Relaxed surfaces of Hf2IrAl3 (P63/mmc)

Miller indices refer to the conventional cell with roughly a = 5.2 Å, c = 8.4 Å. A slab's termination, or an adsorbate's site, needn't be the most stable one. Unless it was free, the lattice is the bulk crystal's, which may come from another functional.

A (10-10) slab (18 Al, 12 Hf and 6 Ir atoms, net moment 5.7 μB), relaxed in r2SCAN:
36
Lattice="5.2373 0 0 0 8.3916 0 0 0 27.1197" pbc="T T F"
Al 2.619 6.294 7.387
Hf 0 4.753 7.681
Hf 0 7.834 7.681
Al 1.269 2.098 8.238
Al 3.968 2.098 8.238
Ir 2.619 0.028 8.957
Ir 2.619 4.168 8.957
Al 1.316 6.294 9.764
Al 3.921 6.294 9.764
Al 2.619 2.098 10.531
Hf 0 0.525 10.574
Hf 0 3.671 10.574
Hf 2.619 4.725 12.031
Al 0 6.294 12.035
Hf 2.619 7.862 12.031
Al 1.322 2.098 12.798
Al 3.915 2.098 12.798
Ir 0 0 13.56
Ir 0 4.196 13.56
Al 1.322 6.294 14.322
Al 3.915 6.294 14.322
Hf 2.619 0.53 15.088
Al 0 2.098 15.085
Hf 2.619 3.666 15.088
Hf 0 4.721 16.546
Hf 0 7.867 16.546
Al 2.619 6.294 16.589
Al 1.316 2.098 17.356
Al 3.921 2.098 17.356
Ir 2.619 4.224 18.163
Ir 2.619 8.364 18.163
Al 1.269 6.294 18.882
Al 3.968 6.294 18.882
Hf 0 0.557 19.439
Hf 0 3.638 19.439
Al 2.619 2.098 19.732

A (20-21) slab (30 Al, 20 Hf and 10 Ir atoms, net moment 8.7 μB), relaxed in r2SCAN with the first 20 atoms held:
60
Lattice="5.2373 0 0 2.6186 17.3853 0 0 0 25.4453" pbc="T T F"
Hf 5.237 6.808 10.876
Ir 2.619 2.867 11.377
Hf 2.619 16.311 11.879
Hf 5.237 11.867 12.243
Al 2.619 0.444 12.302
Al 3.939 9.142 12.284
Al 6.536 9.142 12.284
Ir 2.619 6.918 12.472
Al 2.619 13.391 12.643
Hf 5.237 1.969 12.701
Al 1.299 4.694 12.661
Al 3.939 4.694 12.661
Hf 5.237 14.909 13.066
Ir 2.619 10.968 13.567
Hf 5.237 7.027 14.068
Hf 2.619 2.582 14.433
Al 2.619 8.545 14.491
Al 3.939 17.243 14.473
Al 6.536 17.243 14.473
Ir 2.619 15.019 14.661
Hf 2.619 0.064 7.744
Al 5.237 1.59 7.815
Al 3.911 10.248 7.911
Al 6.563 10.248 7.911
Hf 2.619 12.942 8.03
Al 5.237 14.588 8.057
Al 1.307 5.834 8.209
Al 3.931 5.834 8.209
Hf 2.619 3.102 8.432
Ir 5.237 8.004 8.501
Hf 2.619 16.061 8.711
Ir 5.237 12.168 9.104
Hf 2.619 8.174 9.603
Hf 5.237 3.762 10.004
Al 1.287 1.043 10.095
Al 3.95 1.043 10.095
Al 5.237 9.854 10.154
Ir 5.237 16.188 10.327
Al 2.619 5.281 10.443
Al 3.933 13.982 10.414
Al 6.542 13.982 10.414
Hf 2.619 11.25 10.573
Al 5.237 3.969 14.783
Hf 5.237 10.063 14.853
Al 3.942 12.793 14.869
Al 6.533 12.793 14.869
Hf 2.619 5.66 15.369
Ir 5.237 1.656 15.826
Hf 5.237 15.161 16.211
Ir 5.237 5.781 16.444
Hf 2.619 10.72 16.649
Al 1.304 7.908 16.84
Al 3.933 7.908 16.84
Hf 2.619 0.876 16.918
Al 2.619 16.678 16.863
Al 1.326 3.563 17.04
Al 3.911 3.563 17.04
Hf 2.619 13.864 17.191
Ir 5.237 10.014 17.332
Al 5.237 12.494 17.307

A (21-30) slab (36 Al, 24 Hf and 12 Ir atoms, net moment 10.1 μB), relaxed in r2SCAN:
72
Lattice="8.3916 0 0 0 13.8565 0 0 0 26.4521" pbc="T T F"
Al 6.294 10.698 7.682
Al 2.098 8.848 7.976
Al 2.098 11.423 8.648
Hf 4.754 12.905 8.601
Hf 7.833 12.905 8.601
Al 6.294 1.497 9.069
Ir 4.198 9.973 9.086
Ir 8.389 9.973 9.086
Al 6.294 8.493 9.192
Al 2.098 13.81 9.499
Hf 0.537 7.111 9.583
Hf 3.659 7.111 9.583
Hf 4.744 3.792 10.134
Hf 7.844 3.792 10.134
Al 6.294 10.938 10.227
Al 2.098 2.462 10.384
Al 2.098 9.482 10.483
Ir 0.033 0.976 10.599
Ir 4.163 0.976 10.599
Al 6.294 6.317 10.67
Al 2.098 4.979 10.949
Al 6.294 13.385 11.015
Hf 0.529 11.873 11.336
Hf 3.667 11.873 11.336
Al 6.294 1.958 11.777
Hf 4.715 8.927 11.836
Hf 7.873 8.927 11.836
Al 2.098 0.487 12.113
Al 2.098 7.443 12.07
Ir 4.199 5.938 12.238
Ir 8.388 5.938 12.238
Al 6.294 4.434 12.565
Al 6.294 11.439 12.792
Hf 0.533 2.957 12.923
Hf 3.663 2.957 12.923
Al 2.098 9.9 13.063
Al 6.294 6.926 13.389
Hf 4.729 0.012 13.529
Hf 7.859 0.012 13.529
Al 2.098 5.387 13.66
Al 2.098 12.392 13.887
Ir 0.003 10.888 14.214
Ir 4.192 10.888 14.214
Al 6.294 2.482 14.339
Al 6.294 9.383 14.382
Hf 0.519 7.899 14.616
Hf 3.677 7.899 14.616
Al 2.098 1.011 14.675
Hf 4.725 4.953 15.116
Hf 7.863 4.953 15.116
Al 2.098 3.441 15.438
Al 6.294 11.846 15.503
Al 2.098 10.508 15.782
Ir 4.228 1.993 15.853
Ir 8.359 1.993 15.853
Al 6.294 7.344 15.969
Al 6.294 0.507 16.068
Al 2.098 5.887 16.225
Hf 0.548 13.033 16.318
Hf 3.648 13.033 16.318
Hf 4.733 9.715 16.869
Hf 7.855 9.715 16.869
Al 6.294 3.016 16.953
Al 2.098 8.333 17.26
Al 2.098 1.472 17.383
Ir 0.002 6.853 17.366
Ir 4.194 6.853 17.366
Al 6.294 5.402 17.804
Hf 0.558 3.92 17.851
Hf 3.638 3.92 17.851
Al 6.294 7.978 18.476
Al 2.098 6.128 18.77

A (11-20) slab (24 Al, 16 Hf and 8 Ir atoms, net moment 7.6 μB), relaxed in r2SCAN:
48
Lattice="8.3916 0 0 0 9.0712 0 0 0 25.496" pbc="T T F"
Al 2.098 3.614 7.638
Al 6.294 5.457 7.638
Al 6.294 3.055 8.801
Al 2.098 6.016 8.801
Hf 0.536 1.61 8.918
Hf 3.66 1.61 8.918
Ir 0 4.536 8.897
Ir 4.196 4.536 8.897
Hf 4.731 7.461 8.918
Hf 7.856 7.461 8.918
Al 6.294 0.71 9.933
Al 2.098 8.361 9.933
Al 2.098 3.79 10.217
Al 6.294 5.281 10.217
Ir 0 0 11.377
Ir 4.196 0 11.377
Al 2.098 1.516 11.442
Al 6.294 7.555 11.442
Hf 4.725 3.024 11.458
Hf 7.862 3.024 11.458
Hf 0.529 6.047 11.458
Hf 3.667 6.047 11.458
Al 6.294 0.781 12.676
Al 2.098 8.29 12.676
Al 2.098 3.755 12.82
Al 6.294 5.316 12.82
Hf 0.529 1.511 14.038
Hf 3.667 1.511 14.038
Hf 4.725 7.56 14.038
Hf 7.862 7.56 14.038
Al 6.294 3.02 14.054
Ir 0 4.536 14.119
Ir 4.196 4.536 14.119
Al 2.098 6.051 14.054
Al 6.294 0.746 15.279
Al 2.098 8.326 15.279
Al 2.098 3.826 15.563
Al 6.294 5.245 15.563
Ir 0 0 16.599
Ir 4.196 0 16.599
Hf 4.731 2.925 16.578
Hf 7.856 2.925 16.578
Hf 0.536 6.146 16.578
Hf 3.66 6.146 16.578
Al 2.098 1.481 16.695
Al 6.294 7.591 16.695
Al 6.294 0.921 17.858
Al 2.098 8.15 17.858
